Relaxed structures from a DFT study of the ligand transfer F* + B(CH3)3 → CH3* + BF(CH3)2, which hands CH3 to a top Hf atom (originally bonded to 6 F) on HfF4(100)

They can include metastable forms and reference structures, such as a clean host or a free molecule. Learned potentials proposed many of the starting structures, and made any amorphous part.

A slab (BC3F128H9Hf32), relaxed in r2SCAN+rVV10 with the first 54 atoms held:
173
Lattice="12.5099 0 0 -3.1301 12.1119 0 0 0 30" pbc="T T F"
F 6.862 3.337 6
F -0.847 4.198 6.009
F -0.958 9.393 6
F 3.844 10.254 6.009
F 12.185 1.041 6.611
F 3.534 3.062 6.595
F 4.365 7.097 6.611
F 8.224 9.118 6.595
F 9.27 5.714 6.898
F 1.45 11.769 6.898
F 7.005 0.626 7.086
F -0.815 6.682 7.086
F 9.272 3.13 7.294
F 1.452 9.186 7.294
Hf 7.364 2.529 7.61
Hf 10.753 4.718 7.566
Hf -0.456 8.585 7.61
Hf 2.933 10.774 7.566
F 1.586 2.205 8.095
F 6.276 8.261 8.095
F 4.196 5.037 8.199
F 8.885 11.093 8.199
F 5.468 2.561 8.308
F 10.158 8.617 8.308
F 11.482 2.902 8.389
F 3.661 8.958 8.389
Hf -0.117 1.059 8.47
Hf 3.429 3.119 8.461
Hf 4.573 7.115 8.47
Hf 8.118 9.175 8.461
F 7.421 4.031 8.985
F -0.319 5.206 9.028
F -0.399 10.087 8.985
F 4.371 11.262 9.028
F 1.973 4.347 9.243
F 6.662 10.404 9.243
F 10.512 0.708 9.254
F 3.602 1.217 9.28
F 8.157 1.512 9.276
F 6.129 6.044 9.302
F 2.691 6.764 9.254
F 8.292 7.274 9.28
F 0.337 7.568 9.277
F -1.691 12.1 9.302
F 9.638 5.04 9.384
F 1.818 11.096 9.384
F 0.243 1.979 10.409
F 4.248 3.604 10.396
Hf 7.881 5.522 10.368
Hf 1.084 5.927 10.354
F 4.932 8.034 10.409
F 8.938 9.661 10.396
Hf 0.06 11.578 10.368
Hf 5.774 11.983 10.354
F 7.153 0.309 11.405
F 6.284 4.601 11.411
F 2.778 5.4 11.416
F -0.665 6.368 11.409
F -1.534 10.657 11.412
F 7.469 11.456 11.415
F 4.662 0.393 11.502
F 2.289 0.924 11.52
F 9.438 1.51 11.521
F 8.66 3.916 11.467
F 0.61 4.204 11.456
F 9.354 6.45 11.5
F 6.978 6.979 11.52
F 1.617 7.565 11.522
F 0.841 9.969 11.464
F 5.3 10.26 11.455
F 0.002 0.391 12.345
Hf 0.915 2.272 12.334
Hf 4.385 4.428 12.311
F 4.691 6.447 12.345
Hf 5.605 8.328 12.333
Hf 9.075 10.484 12.311
F 2.783 3.085 12.369
F 7.474 9.14 12.367
F 5.167 2.573 12.732
F 11.425 2.575 12.708
F 3.605 8.631 12.711
F 9.859 8.629 12.735
Hf 5.962 0.712 13.106
F 7.553 2.069 13.092
Hf 9.433 2.869 13.13
F 10.333 4.756 13.072
Hf 10.652 6.767 13.109
F -0.265 8.122 13.105
Hf 1.612 8.925 13.13
F 2.514 10.812 13.072
F 0.899 3.606 13.944
F 5.704 4.764 13.917
F -0.207 5.772 13.921
F 5.589 9.666 13.939
F -2.121 10.82 13.922
F 4.481 11.834 13.92
F 4.02 0.527 13.992
F 9.737 0.99 14.032
F 1.604 1.217 14.035
F 8.092 4.178 14.03
F 3.18 4.91 13.979
F 8.702 6.579 13.979
F 1.923 7.04 14.031
F 6.291 7.276 14.033
F 0.268 10.246 14.013
F 7.866 10.971 13.971
F 6.083 1.441 15.031
F 10.202 3.211 15.044
F -1.743 7.475 15.037
F 2.364 9.265 15.044
Hf 1.428 5.266 15.075
Hf 7.156 5.692 15.084
Hf 6.117 11.324 15.073
Hf -0.664 11.745 15.089
F 8.304 0.766 16.147
F 2.328 3.679 16.066
F 0.488 6.833 16.141
F 7.023 9.746 16.061
F 6.747 3.932 16.188
F -0.164 4.432 16.168
F 8.913 5.232 16.193
F 5.378 6.006 16.159
F -1.066 9.967 16.175
F 4.521 10.487 16.156
F 1.083 11.275 16.201
F -2.433 12.052 16.172
F 10.591 0.037 16.44
F 2.815 1.171 16.419
F 7.503 7.231 16.407
F 2.754 6.074 16.466
Hf 6.877 2.017 16.966
F 4.864 2.457 17.041
Hf 10.455 4.125 16.977
Hf -0.939 8.068 16.978
F 9.558 8.486 17.044
Hf 2.642 10.176 16.98
F 3.697 8.338 17.103
F 11.507 2.297 17.153
F 8.789 2.896 17.219
F 6.186 0.082 17.345
F 0.98 8.952 17.255
F 10.893 6.132 17.363
Hf 12.011 0.459 17.833
Hf 4.203 6.52 17.826
Hf 2.932 2.685 17.877
Hf 7.622 8.743 17.874
F 8.794 10.57 18.14
F 4.09 4.527 18.173
F 5.958 7.341 18.347
F 1.248 1.297 18.355
F 6.292 9.931 18.548
F 1.605 3.88 18.561
F 6.835 2.229 18.825
F 10.469 4.036 18.846
F -0.988 8.3 18.833
F 2.751 10.081 18.844
F 11.038 0.704 19.41
F 3.668 1.873 19.401
F 3.313 6.881 19.431
F 8.356 7.988 19.429
H -0.492 5.508 20.16
H 1.005 6.436 20.463
H -0.57 2.9 20.611
C 0.362 5.633 20.83
H 0.922 2.051 21.114
H 3.204 5.134 21.147
B 1.116 4.294 21.151
C 0.311 2.948 21.253
H 3.155 3.375 21.461
C 2.625 4.321 21.587
H -0.065 5.999 21.775
H -0.072 2.884 22.282
H 2.623 4.518 22.669

A slab (BC3F128H9Hf32), relaxed in r2SCAN+rVV10 with the first 54 atoms held:
173
Lattice="12.5099 0 0 -3.1301 12.1119 0 0 0 30" pbc="T T F"
F 6.862 3.337 6
F -0.847 4.198 6.009
F -0.958 9.393 6
F 3.844 10.254 6.009
F 12.185 1.041 6.611
F 3.534 3.062 6.595
F 4.365 7.097 6.611
F 8.224 9.118 6.595
F 9.27 5.714 6.898
F 1.45 11.769 6.898
F 7.005 0.626 7.086
F -0.815 6.682 7.086
F 9.272 3.13 7.294
F 1.452 9.186 7.294
Hf 7.364 2.529 7.61
Hf 10.753 4.718 7.566
Hf -0.456 8.585 7.61
Hf 2.933 10.774 7.566
F 1.586 2.205 8.095
F 6.276 8.261 8.095
F 4.196 5.037 8.199
F 8.885 11.093 8.199
F 5.468 2.561 8.308
F 10.158 8.617 8.308
F 11.482 2.902 8.389
F 3.661 8.958 8.389
Hf -0.117 1.059 8.47
Hf 3.429 3.119 8.461
Hf 4.573 7.115 8.47
Hf 8.118 9.175 8.461
F 7.421 4.031 8.985
F -0.319 5.206 9.028
F -0.399 10.087 8.985
F 4.371 11.262 9.028
F 1.973 4.347 9.243
F 6.662 10.404 9.243
F 10.512 0.708 9.254
F 3.602 1.217 9.28
F 8.157 1.512 9.276
F 6.129 6.044 9.302
F 2.691 6.764 9.254
F 8.292 7.274 9.28
F 0.337 7.568 9.277
F -1.691 12.1 9.302
F 9.638 5.04 9.384
F 1.818 11.096 9.384
F 0.243 1.979 10.409
F 4.248 3.604 10.396
Hf 7.881 5.522 10.368
Hf 1.084 5.927 10.354
F 4.932 8.034 10.409
F 8.938 9.661 10.396
Hf 0.06 11.578 10.368
Hf 5.774 11.983 10.354
F 7.154 0.311 11.408
F 6.285 4.601 11.412
F 2.78 5.4 11.414
F -0.667 6.365 11.406
F -1.535 10.657 11.411
F 7.469 11.456 11.415
F 4.664 0.393 11.501
F 2.289 0.924 11.52
F 9.437 1.509 11.522
F 8.661 3.914 11.464
F 0.611 4.205 11.455
F 9.352 6.449 11.502
F 6.978 6.98 11.52
F 1.617 7.566 11.522
F 0.84 9.972 11.468
F 5.3 10.26 11.455
F 0.002 0.391 12.345
Hf 0.915 2.272 12.333
Hf 4.386 4.428 12.311
F 4.692 6.447 12.346
Hf 5.605 8.327 12.334
Hf 9.075 10.484 12.311
F 2.783 3.085 12.367
F 7.473 9.141 12.368
F 5.168 2.572 12.736
F 11.425 2.575 12.709
F 3.604 8.631 12.708
F 9.856 8.628 12.732
Hf 5.962 0.711 13.109
F 7.554 2.067 13.102
Hf 9.432 2.869 13.129
F 10.334 4.756 13.071
Hf 10.652 6.768 13.107
F -0.267 8.124 13.093
Hf 1.612 8.925 13.131
F 2.512 10.812 13.074
F 0.899 3.61 13.94
F 5.7 4.764 13.922
F -0.209 5.777 13.921
F 5.588 9.663 13.941
F -2.116 10.819 13.918
F 4.483 11.83 13.919
F 4.013 0.522 13.983
F 9.741 0.986 14.032
F 1.603 1.22 14.033
F 8.089 4.188 14.017
F 3.177 4.914 13.972
F 8.709 6.582 13.992
F 1.918 7.045 14.031
F 6.294 7.274 14.036
F 0.271 10.234 14.032
F 7.869 10.969 13.975
F 6.078 1.421 15.037
F 10.188 3.21 15.044
F -1.739 7.497 15.032
F 2.38 9.266 15.046
Hf 1.428 5.267 15.073
Hf 7.157 5.689 15.089
Hf 6.118 11.322 15.074
Hf -0.665 11.747 15.086
F 8.307 0.774 16.142
F 2.333 3.689 16.061
F 0.485 6.826 16.145
F 7.024 9.735 16.055
F 6.752 3.912 16.177
F -0.166 4.433 16.158
F 8.904 5.219 16.202
F 5.386 5.996 16.173
F -1.075 9.985 16.19
F 4.525 10.487 16.164
F 1.091 11.287 16.198
F -2.443 12.063 16.158
F 2.81 1.174 16.412
F 2.768 6.092 16.443
F 7.504 7.227 16.419
F 10.577 0.019 16.459
Hf 6.88 2.012 16.977
F 4.867 2.43 17.045
Hf 10.463 4.118 16.979
Hf -0.943 8.071 16.969
Hf 2.637 10.181 16.978
F 11.521 2.284 17.102
F 3.688 8.35 17.146
F 9.552 8.503 17.051
F 0.97 8.954 17.226
F 8.801 2.895 17.252
F 10.878 6.136 17.345
F 6.202 0.076 17.365
Hf 12.02 0.463 17.827
Hf 4.193 6.516 17.833
Hf 2.93 2.686 17.876
Hf 7.617 8.746 17.873
F 4.102 4.515 18.142
F 8.786 10.582 18.166
F 1.262 1.283 18.354
F 5.938 7.361 18.353
F 1.599 3.874 18.549
F 6.292 9.957 18.533
F 6.83 2.252 18.832
F 10.568 4.021 18.843
F -0.98 8.279 18.828
F 2.67 10.085 18.847
F 11.095 0.81 19.415
F 3.664 1.929 19.429
F 3.228 6.768 19.414
F 8.341 7.97 19.423
H 8.668 0.251 20.101
H 4.315 8.941 20.477
H 3.975 11.583 20.456
C 4.988 11.75 20.823
H 5.779 8.2 21.194
C 5.098 9.055 21.229
H 7.948 9.852 21.166
B 5.801 10.458 21.184
H 7.731 11.574 21.571
H 8.05 0.277 21.714
C 7.294 10.579 21.659
H 4.576 8.991 22.194
H 7.332 10.294 22.719

A slab (BC3F128H9Hf32), relaxed in r2SCAN+rVV10 with the first 54 atoms held:
173
Lattice="12.5099 0 0 -3.1301 12.1119 0 0 0 30" pbc="T T F"
F 6.862 3.337 6
F -0.847 4.198 6.009
F -0.958 9.393 6
F 3.844 10.254 6.009
F 12.185 1.041 6.611
F 3.534 3.062 6.595
F 4.365 7.097 6.611
F 8.224 9.118 6.595
F 9.27 5.714 6.898
F 1.45 11.769 6.898
F 7.005 0.626 7.086
F -0.815 6.682 7.086
F 9.272 3.13 7.294
F 1.452 9.186 7.294
Hf 7.364 2.529 7.61
Hf 10.753 4.718 7.566
Hf -0.456 8.585 7.61
Hf 2.933 10.774 7.566
F 1.586 2.205 8.095
F 6.276 8.261 8.095
F 4.196 5.037 8.199
F 8.885 11.093 8.199
F 5.468 2.561 8.308
F 10.158 8.617 8.308
F 11.482 2.902 8.389
F 3.661 8.958 8.389
Hf -0.117 1.059 8.47
Hf 3.429 3.119 8.461
Hf 4.573 7.115 8.47
Hf 8.118 9.175 8.461
F 7.421 4.031 8.985
F -0.319 5.206 9.028
F -0.399 10.087 8.985
F 4.371 11.262 9.028
F 1.973 4.347 9.243
F 6.662 10.404 9.243
F 10.512 0.708 9.254
F 3.602 1.217 9.28
F 8.157 1.512 9.276
F 6.129 6.044 9.302
F 2.691 6.764 9.254
F 8.292 7.274 9.28
F 0.337 7.568 9.277
F -1.691 12.1 9.302
F 9.638 5.04 9.384
F 1.818 11.096 9.384
F 0.243 1.979 10.409
F 4.248 3.604 10.396
Hf 7.881 5.522 10.368
Hf 1.084 5.927 10.354
F 4.932 8.034 10.409
F 8.938 9.661 10.396
Hf 0.06 11.578 10.368
Hf 5.774 11.983 10.354
F 7.154 0.315 11.408
F 6.286 4.6 11.414
F 2.779 5.4 11.415
F -0.667 6.363 11.407
F -1.535 10.656 11.411
F 7.468 11.456 11.415
F 4.664 0.396 11.499
F 2.288 0.923 11.519
F 9.435 1.509 11.524
F 8.664 3.913 11.462
F 0.611 4.204 11.454
F 9.351 6.446 11.507
F 6.978 6.979 11.522
F 1.619 7.565 11.519
F 0.84 9.971 11.464
F 5.299 10.26 11.454
F 0.001 0.39 12.344
Hf 0.915 2.271 12.334
Hf 4.385 4.428 12.312
F 4.691 6.447 12.345
Hf 5.604 8.327 12.335
Hf 9.075 10.484 12.31
F 2.784 3.083 12.366
F 7.472 9.14 12.368
F 5.169 2.574 12.738
F 11.424 2.574 12.712
F 3.604 8.631 12.707
F 9.857 8.628 12.733
Hf 5.96 0.711 13.108
F 7.553 2.069 13.111
Hf 9.431 2.872 13.13
F 10.339 4.756 13.078
Hf 10.654 6.769 13.111
F -0.266 8.124 13.087
Hf 1.612 8.924 13.127
F 2.512 10.812 13.067
F 0.897 3.61 13.938
F 5.695 4.77 13.926
F -0.206 5.781 13.926
F 5.586 9.667 13.937
F -2.118 10.816 13.919
F 4.481 11.831 13.917
F 4.012 0.519 13.98
F 9.743 0.985 14.027
F 1.604 1.217 14.031
F 8.089 4.203 14.003
F 3.174 4.909 13.971
F 8.714 6.591 14
F 1.917 7.045 14.032
F 6.288 7.274 14.041
F 0.268 10.233 14.024
F 7.869 10.97 13.973
F 6.071 1.416 15.039
F -1.722 7.496 15.036
F 2.372 9.272 15.038
F 10.175 3.204 15.051
Hf 1.429 5.265 15.075
Hf 7.157 5.693 15.092
Hf 6.117 11.327 15.068
Hf -0.664 11.741 15.085
F 7.02 9.734 16.041
F 8.306 0.781 16.137
F 2.316 3.676 16.061
F 6.765 3.902 16.16
F -0.175 4.427 16.152
F 8.905 5.217 16.204
F 5.399 5.973 16.207
F 0.504 6.822 16.164
F -1.071 9.978 16.193
F 4.53 10.493 16.163
F 1.092 11.279 16.197
F -2.442 12.065 16.152
F 2.816 1.171 16.404
F 2.797 6.071 16.427
F 7.512 7.228 16.416
F 10.575 0.015 16.46
Hf 6.872 2.011 16.973
F 4.863 2.456 17.034
Hf 10.458 4.117 16.986
Hf -0.931 8.066 16.979
Hf 2.647 10.17 16.975
F 11.507 2.282 17.133
F 3.68 8.327 17.075
F 9.565 8.479 17.057
F 8.793 2.895 17.267
F 10.887 6.131 17.348
F 0.978 8.962 17.252
F 6.195 0.077 17.361
Hf 12.02 0.454 17.828
Hf 4.187 6.519 17.846
Hf 2.919 2.674 17.867
Hf 7.626 8.773 17.86
F 4.034 4.515 18.147
F 8.85 10.569 18.135
F 5.886 7.504 18.274
F 1.266 1.258 18.351
F 1.558 3.825 18.553
F 6.372 10.038 18.553
F 6.81 2.255 18.831
F -0.97 8.266 18.84
F 2.777 10.06 18.839
F 10.555 4.034 18.852
F 3.037 6.86 19.291
F 11.121 0.725 19.446
F 3.675 1.857 19.382
F 8.3 7.96 19.417
H 5.59 5.172 19.893
H 5.931 6.805 20.587
H 2.468 4.596 20.826
C 5.519 5.815 20.784
H 3.826 3.557 21.252
C 3.288 4.46 21.545
H 6.235 5.33 21.463
B 4.133 5.776 21.54
H 3.996 7.976 21.971
C 3.674 7.014 22.375
H 2.792 4.284 22.503
H 2.598 7.042 22.556
H 4.145 6.926 23.365

A slab (CF127H3Hf32), relaxed in r2SCAN+rVV10 with the first 54 atoms held:
163
Lattice="12.5099 0 0 -3.1301 12.1119 0 0 0 30" pbc="T T F"
F 6.862 3.337 6
F -0.847 4.198 6.009
F -0.958 9.393 6
F 3.844 10.254 6.009
F 12.185 1.041 6.611
F 3.534 3.062 6.595
F 4.365 7.097 6.611
F 8.224 9.118 6.595
F 9.27 5.714 6.898
F 1.45 11.769 6.898
F 7.005 0.626 7.086
F -0.815 6.682 7.086
F 9.272 3.13 7.294
F 1.452 9.186 7.294
Hf 7.364 2.529 7.61
Hf 10.753 4.718 7.566
Hf -0.456 8.585 7.61
Hf 2.933 10.774 7.566
F 1.586 2.205 8.095
F 6.276 8.261 8.095
F 4.196 5.037 8.199
F 8.885 11.093 8.199
F 5.468 2.561 8.308
F 10.158 8.617 8.308
F 11.482 2.902 8.389
F 3.661 8.958 8.389
Hf -0.117 1.059 8.47
Hf 3.429 3.119 8.461
Hf 4.573 7.115 8.47
Hf 8.118 9.175 8.461
F 7.421 4.031 8.985
F -0.319 5.206 9.028
F -0.399 10.087 8.985
F 4.371 11.262 9.028
F 1.973 4.347 9.243
F 6.662 10.404 9.243
F 10.512 0.708 9.254
F 3.602 1.217 9.28
F 8.157 1.512 9.276
F 6.129 6.044 9.302
F 2.691 6.764 9.254
F 8.292 7.274 9.28
F 0.337 7.568 9.277
F -1.691 12.1 9.302
F 9.638 5.04 9.384
F 1.818 11.096 9.384
F 0.243 1.979 10.409
F 4.248 3.604 10.396
Hf 7.881 5.522 10.368
Hf 1.084 5.927 10.354
F 4.932 8.034 10.409
F 8.938 9.661 10.396
Hf 0.06 11.578 10.368
Hf 5.774 11.983 10.354
F 7.156 0.323 11.411
F 8.665 3.903 11.448
F 6.286 4.599 11.41
F 2.777 5.397 11.415
F -0.667 6.361 11.404
F -1.533 10.657 11.41
F 7.467 11.456 11.415
F 4.668 0.392 11.497
F 2.29 0.925 11.52
F 9.431 1.507 11.527
F 0.611 4.202 11.454
F 9.348 6.446 11.507
F 6.977 6.978 11.522
F 1.623 7.566 11.522
F 0.843 9.977 11.476
F 5.297 10.262 11.457
F 0.005 0.389 12.34
Hf 0.915 2.273 12.334
Hf 4.385 4.428 12.312
F 4.687 6.448 12.34
Hf 5.604 8.326 12.334
Hf 9.076 10.484 12.308
F 2.786 3.083 12.374
F 7.472 9.14 12.366
F 5.171 2.569 12.741
F 11.426 2.568 12.716
F 3.605 8.634 12.713
F 9.859 8.631 12.723
Hf 5.96 0.708 13.11
F 7.554 2.07 13.144
Hf 9.432 2.874 13.123
F 10.352 4.754 13.056
Hf 10.654 6.772 13.107
F -0.266 8.126 13.07
Hf 1.612 8.924 13.136
F 2.507 10.812 13.089
F 0.896 3.62 13.936
F 5.693 4.765 13.913
F -0.214 5.788 13.937
F 5.593 9.654 13.946
F -2.113 10.818 13.918
F 4.498 11.821 13.898
F 3.989 0.513 13.962
F 9.751 0.989 14.032
F 1.591 1.225 14.037
F 8.1 4.237 13.952
F 3.172 4.919 13.974
F 8.737 6.604 14.011
F 1.911 7.048 14.038
F 6.29 7.263 14.035
F 7.872 10.967 13.973
F 0.269 10.214 14.058
F 10.16 3.22 15.047
F -1.713 7.534 15.025
F 6.052 1.353 15.053
Hf 1.426 5.269 15.079
Hf 7.162 5.682 15.082
F 2.386 9.262 15.057
Hf 6.119 11.325 15.065
Hf -0.669 11.751 15.087
F 8.303 0.771 16.131
F 2.32 3.689 16.064
F 6.796 3.824 16.073
F 7.021 9.749 16.057
F -0.177 4.427 16.158
F 8.876 5.205 16.222
F 5.464 5.887 16.224
F 0.492 6.823 16.168
F -1.078 10.007 16.22
F 4.517 10.485 16.162
F 1.098 11.301 16.195
F -2.451 12.076 16.152
F 2.811 1.179 16.411
F 2.777 6.096 16.442
F 7.512 7.249 16.39
F 10.572 0.031 16.458
Hf 6.881 1.999 16.978
Hf 10.453 4.119 16.987
Hf -0.941 8.077 16.967
Hf 2.632 10.191 16.983
F 11.508 2.29 17.132
F 4.871 2.436 17.051
F 9.562 8.498 17.06
F 3.651 8.352 17.193
F 0.966 8.968 17.234
F 8.808 2.88 17.278
F 10.864 6.139 17.319
F 6.208 0.074 17.389
Hf 12.016 0.46 17.828
Hf 2.927 2.692 17.874
Hf 4.183 6.528 17.85
Hf 7.614 8.746 17.865
F 4.064 4.514 18.13
F 8.791 10.577 18.145
F 5.939 7.376 18.324
F 1.261 1.274 18.354
F 6.296 9.947 18.549
F 1.576 3.859 18.557
F 6.83 2.261 18.832
F -0.956 8.232 18.835
F 10.561 4.053 18.853
F 2.668 10.104 18.857
F 11.111 0.749 19.441
F 3.654 1.938 19.434
F 8.34 7.983 19.421
H 2.241 6.316 19.76
C 3.256 6.733 19.788
H 3.18 7.781 20.095
H 3.788 6.189 20.576
